Relaxed structures: Fm-3m VN(100) on Fm-3m Pt(100)

1 cell of VN(100) on 1 of Pt(100), with [01-1] along [011]; the film is strained by −4.0% and −4.0% in the plane and +2.6% along its normal. The learned potential PET-MAD placed the film on the substrate, for up to three pairs of terminations. DFT then relaxed up to 6 Å on each side of the interface, with the rest of the substrate held and the rest of the film rigid, and the same atoms of each slab alone.

The interface (6 N, 6 Pt and 6 V atoms), relaxed in r2SCAN+rVV10:
18
Lattice="2.7828 0 0 0 2.7828 0 0 0 38.4" pbc="T T F"
Pt 1.392 1.393 7.628
Pt 0 0 9.541
Pt 1.39 1.391 11.502
Pt 2.782 2.781 13.439
Pt 1.39 1.387 15.402
Pt 2.781 2.777 17.4
V 2.781 2.779 19.687
N 1.39 1.388 20.101
N 2.781 2.779 22.065
V 1.389 1.388 22.2
V 0 2.779 24.071
N 1.391 1.388 24.321
V 1.392 1.387 26.39
N 0 2.778 26.39
N 1.392 1.381 28.454
V 2.782 2.773 28.658
V 1.395 1.389 30.456
N 0.005 2.781 30.745

The strained slab of Fm-3m VN(100) alone (6 N and 6 V atoms), relaxed in r2SCAN+rVV10:
12
Lattice="2.7828 0 0 0 2.7828 0 0 0 24" pbc="T T F"
N 1.356 1.472 6.529
V 2.744 0.08 6.845
V 1.368 1.472 8.648
N 2.759 0.08 8.816
N 1.366 1.472 10.846
V 2.76 0.081 11.089
N 2.767 0.078 13.034
V 1.376 1.469 13.034
N 1.377 1.464 15.098
V 2.767 0.072 15.302
V 1.379 1.472 17.1
N 2.772 0.081 17.389
